Relaxed surfaces of Y4Ga2O9 (P21/c)

Miller indices refer to the conventional cell with roughly a = 7.5 Å, b = 10.6 Å, c = 11.3 Å, beta = 108.8°. A slab's termination, or an adsorbate's site, needn't be the most stable one. Unless it was free, the lattice is the bulk crystal's, which may come from another functional.

A (20-1) slab with H added as an adsorbate (Ga16HO72Y32), relaxed in r2SCAN with the first 75 atoms held:
121
Lattice="10.5876 0 0 0 21.5313 0 0 0 23.335" pbc="T T F"
O 1.846 10.471 6.282
O 2.703 17.292 6.581
Ga 1.747 12.238 6.73
O 0.206 13.208 6.748
O 2.918 13.719 6.651
Ga 1.93 1.159 6.835
O 0.368 6.4 6.81
O 0.308 1.976 6.949
O 2.892 2.682 6.851
Y 1.149 8.552 6.855
O 2.468 21.008 6.873
Y 1.182 4.308 7.002
Y 1.373 15.388 6.956
O 10.54 17.247 6.983
Y 1.32 18.922 7.014
O 2.794 5.039 8.222
O 2.758 8.261 8.218
Ga 3.567 17.313 8.222
O 7.91 7.969 8.296
O 8.314 11.273 8.379
Y 9.442 6.49 8.545
O 2.457 11.924 8.518
Y 9.363 13.18 8.46
O 7.888 14.891 8.508
O 10.574 20.061 8.482
O 10.486 8.815 8.575
Y 3.978 13.663 8.605
Y 9.197 16.71 8.64
Y 9.569 2.026 8.731
Y 4.181 3.124 8.664
O 10.419 4.231 8.659
Ga 8.72 9.561 8.669
Y 3.871 10.21 8.744
O 0.089 15.031 8.687
O 5.096 18.123 8.682
Ga 8.808 20.179 8.718
Y 4.082 20.562 8.715
O 4.945 1.119 8.759
Ga 3.561 6.641 8.784
O 5.219 11.892 8.826
O 2.854 15.678 8.782
O 8.097 0.26 8.901
O 5.297 6.798 8.927
O 7.998 18.637 8.895
O 2.584 18.811 8.886
O 8.003 2.72 10.104
O 2.49 21.271 10.089
O 2.713 2.936 10.211
O 7.777 5.885 10.193
Ga 1.793 11.939 10.255
O 5.348 14.515 10.341
Ga 7.121 14.821 10.256
Y 6.552 0.926 10.381
Y 1.338 4.743 10.396
O 2.708 6.607 10.42
Y 6.52 7.764 10.375
O 5.221 9.616 10.368
O 8.002 9.573 10.415
Y 6.632 11.437 10.439
O 0.067 12.495 10.352
O 0.087 17.303 10.371
Y 1.08 19.404 10.379
O 0.055 1.665 10.494
O 5.361 3.685 10.483
O 10.515 6.565 10.467
Y 1.226 8.416 10.46
Y 1.258 15.254 10.454
Y 6.374 18.307 10.456
O 5.381 20.409 10.464
Ga 1.827 1.359 10.579
Ga 7.087 4.242 10.58
O 2.483 10.295 10.642
O 8.007 13.244 10.624
O 2.709 13.46 10.731
O 7.784 16.44 10.746
O 10.566 9.254 11.944
O 10.484 4.269 12.011
O 2.708 19.101 11.963
O 8.183 0.448 12.099
Y 9.187 6.023 12.058
Ga 8.843 9.533 12.058
Y 4.285 14.127 12.125
O 10.239 15.074 12.069
O 2.864 15.897 12.067
Y 9.362 17.129 12.128
O 7.729 18.902 12.089
Y 9.235 2.52 12.194
Y 4.007 3.008 12.223
Ga 3.431 6.628 12.162
O 5.141 11.932 12.174
Y 9.478 13.061 12.179
Ga 3.493 17.538 12.188
O 10.332 19.459 12.159
Y 3.937 20.99 12.204
O 5.455 1.24 12.262
O 2.617 1.28 12.317
O 7.729 4.298 12.342
O 5.199 7.329 12.265
Y 4.135 9.725 12.286
O 5.264 17.686 12.375
O 3.01 4.906 12.472
O 2.626 8.213 12.543
O 8.024 7.901 12.616
O 8.1 11.135 12.617
Ga 8.848 20.314 12.656
Y 6.485 11.874 13.849
Y 6.769 0.593 13.915
O 5.611 14.152 13.914
Y 6.567 18.678 13.893
O 5.254 20.45 13.881
Y 6.418 7.675 13.986
O 5.653 9.774 14.022
O 8.212 13.47 14.007
Ga 7.232 14.983 14.021
O 7.764 16.678 13.995
Ga 7.086 4.052 14.113
O 8.014 2.463 14.195
O 5.28 3.412 14.178
O 8.02 20.353 14.329
H 4.803 4.039 14.734
O 7.065 5.746 14.698

A (20-1) slab with H added as an adsorbate (Ga16HO72Y32), relaxed in r2SCAN with the first 75 atoms held:
121
Lattice="10.5876 0 0 0 21.5313 0 0 0 23.335" pbc="T T F"
O 1.846 10.471 6.282
O 2.703 17.292 6.581
Ga 1.747 12.238 6.73
O 0.206 13.208 6.748
O 2.918 13.719 6.651
Ga 1.93 1.159 6.835
O 0.368 6.4 6.81
O 0.308 1.976 6.949
O 2.892 2.682 6.851
Y 1.149 8.552 6.855
O 2.468 21.008 6.873
Y 1.182 4.308 7.002
Y 1.373 15.388 6.956
O 10.54 17.247 6.983
Y 1.32 18.922 7.014
O 2.794 5.039 8.222
O 2.758 8.261 8.218
Ga 3.567 17.313 8.222
O 7.91 7.969 8.296
O 8.314 11.273 8.379
Y 9.442 6.49 8.545
O 2.457 11.924 8.518
Y 9.363 13.18 8.46
O 7.888 14.891 8.508
O 10.574 20.061 8.482
O 10.486 8.815 8.575
Y 3.978 13.663 8.605
Y 9.197 16.71 8.64
Y 9.569 2.026 8.731
Y 4.181 3.124 8.664
O 10.419 4.231 8.659
Ga 8.72 9.561 8.669
Y 3.871 10.21 8.744
O 0.089 15.031 8.687
O 5.096 18.123 8.682
Ga 8.808 20.179 8.718
Y 4.082 20.562 8.715
O 4.945 1.119 8.759
Ga 3.561 6.641 8.784
O 5.219 11.892 8.826
O 2.854 15.678 8.782
O 8.097 0.26 8.901
O 5.297 6.798 8.927
O 7.998 18.637 8.895
O 2.584 18.811 8.886
O 8.003 2.72 10.104
O 2.49 21.271 10.089
O 2.713 2.936 10.211
O 7.777 5.885 10.193
Ga 1.793 11.939 10.255
O 5.348 14.515 10.341
Ga 7.121 14.821 10.256
Y 6.552 0.926 10.381
Y 1.338 4.743 10.396
O 2.708 6.607 10.42
Y 6.52 7.764 10.375
O 5.221 9.616 10.368
O 8.002 9.573 10.415
Y 6.632 11.437 10.439
O 0.067 12.495 10.352
O 0.087 17.303 10.371
Y 1.08 19.404 10.379
O 0.055 1.665 10.494
O 5.361 3.685 10.483
O 10.515 6.565 10.467
Y 1.226 8.416 10.46
Y 1.258 15.254 10.454
Y 6.374 18.307 10.456
O 5.381 20.409 10.464
Ga 1.827 1.359 10.579
Ga 7.087 4.242 10.58
O 2.483 10.295 10.642
O 8.007 13.244 10.624
O 2.709 13.46 10.731
O 7.784 16.44 10.746
O 10.57 9.261 11.943
O 10.505 4.288 12.018
O 2.653 19.066 11.979
O 5.34 1.132 12.135
Y 9.31 2.519 12.124
Y 9.174 6.015 12.066
Ga 8.848 9.542 12.056
Y 4.284 14.12 12.125
O 10.226 15.096 12.068
O 2.867 15.885 12.071
Y 9.342 17.154 12.122
O 7.71 18.951 12.102
O 10.273 19.601 12.104
O 8.11 0.573 12.157
Ga 3.437 6.626 12.163
O 5.144 11.936 12.171
Y 9.477 13.077 12.18
Ga 3.489 17.528 12.183
Y 3.87 20.974 12.17
O 2.572 1.289 12.334
Y 4.048 2.992 12.328
O 5.205 7.34 12.264
Y 4.133 9.729 12.284
O 7.75 4.207 12.357
O 5.25 17.735 12.386
O 3.049 4.904 12.476
O 2.631 8.213 12.541
O 8.029 7.906 12.609
O 8.107 11.144 12.621
Ga 8.782 20.409 12.683
Y 6.488 11.894 13.846
Y 6.536 0.725 13.888
O 5.608 14.167 13.912
Y 6.544 18.757 13.902
O 5.186 20.515 13.894
Y 6.418 7.697 13.979
O 5.656 9.788 14.018
O 8.203 13.504 13.995
Ga 7.22 15.02 14.004
O 7.744 16.721 13.987
O 5.578 2.914 14.078
Ga 6.948 4.071 14.085
O 7.929 20.473 14.337
O 8.33 2.605 14.374
O 7.097 5.758 14.639
H 8.834 2.599 15.193

A (20-1) slab with H added as an adsorbate (Ga16HO72Y32, net moment 1 μB), relaxed in HSE06+D4 with the first 75 atoms held:
121
Lattice="10.5876 0 0 0 21.5313 0 0 0 23.335" pbc="T T F"
O 1.846 10.471 6.282
O 2.703 17.292 6.581
Ga 1.747 12.238 6.73
O 0.206 13.208 6.748
O 2.918 13.719 6.651
Ga 1.93 1.159 6.835
O 0.368 6.4 6.81
O 0.308 1.976 6.949
O 2.892 2.682 6.851
Y 1.149 8.552 6.855
O 2.468 21.008 6.873
Y 1.182 4.308 7.002
Y 1.373 15.388 6.956
O 10.54 17.247 6.983
Y 1.32 18.922 7.014
O 2.794 5.039 8.222
O 2.758 8.261 8.218
Ga 3.567 17.313 8.222
O 7.91 7.969 8.296
O 8.314 11.273 8.379
Y 9.442 6.49 8.545
O 2.457 11.924 8.518
Y 9.363 13.18 8.46
O 7.888 14.891 8.508
O 10.574 20.061 8.482
O 10.486 8.815 8.575
Y 3.978 13.663 8.605
Y 9.197 16.71 8.64
Y 9.569 2.026 8.731
Y 4.181 3.124 8.664
O 10.419 4.231 8.659
Ga 8.72 9.561 8.669
Y 3.871 10.21 8.744
O 0.089 15.031 8.687
O 5.096 18.123 8.682
Ga 8.808 20.179 8.718
Y 4.082 20.562 8.715
O 4.945 1.119 8.759
Ga 3.561 6.641 8.784
O 5.219 11.892 8.826
O 2.854 15.678 8.782
O 8.097 0.26 8.901
O 5.297 6.798 8.927
O 7.998 18.637 8.895
O 2.584 18.811 8.886
O 8.003 2.72 10.104
O 2.49 21.271 10.089
O 2.713 2.936 10.211
O 7.777 5.885 10.193
Ga 1.793 11.939 10.255
O 5.348 14.515 10.341
Ga 7.121 14.821 10.256
Y 6.552 0.926 10.381
Y 1.338 4.743 10.396
O 2.708 6.607 10.42
Y 6.52 7.764 10.375
O 5.221 9.616 10.368
O 8.002 9.573 10.415
Y 6.632 11.437 10.439
O 0.067 12.495 10.352
O 0.087 17.303 10.371
Y 1.08 19.404 10.379
O 0.055 1.665 10.494
O 5.361 3.685 10.483
O 10.515 6.565 10.467
Y 1.226 8.416 10.46
Y 1.258 15.254 10.454
Y 6.374 18.307 10.456
O 5.381 20.409 10.464
Ga 1.827 1.359 10.579
Ga 7.087 4.242 10.58
O 2.483 10.295 10.642
O 8.007 13.244 10.624
O 2.709 13.46 10.731
O 7.784 16.44 10.746
O 10.565 9.23 11.929
O 2.712 19.101 11.946
O 10.475 4.268 11.989
Y 9.186 6.023 12.034
Ga 8.849 9.532 12.047
O 10.238 15.08 12.046
O 2.881 15.903 12.033
O 8.18 0.453 12.075
Ga 3.45 6.622 12.142
Y 4.279 14.113 12.108
Y 9.361 17.125 12.102
Ga 3.502 17.542 12.148
O 7.735 18.904 12.06
O 10.328 19.478 12.125
O 5.453 1.24 12.242
Y 9.228 2.531 12.167
Y 4.005 3.008 12.198
O 5.221 7.295 12.242
O 5.159 11.934 12.153
Y 9.479 13.069 12.16
Y 3.94 20.993 12.182
O 2.631 1.277 12.304
O 7.74 4.303 12.326
Y 4.138 9.738 12.269
O 3.02 4.903 12.449
O 5.265 17.706 12.35
O 2.664 8.211 12.533
O 8.032 7.894 12.594
O 8.122 11.138 12.605
Ga 8.844 20.321 12.621
Y 6.497 11.878 13.816
O 5.266 20.452 13.842
Y 6.771 0.59 13.876
Y 6.426 7.672 13.948
O 5.615 14.165 13.866
Y 6.574 18.689 13.854
O 5.68 9.767 13.961
O 8.202 13.488 13.959
Ga 7.225 14.995 13.979
O 7.755 16.687 13.96
O 5.262 3.445 14.146
Ga 7.073 4.058 14.081
O 7.984 2.462 14.157
O 8.018 20.356 14.289
H 4.772 4.085 14.672
O 7.063 5.751 14.664
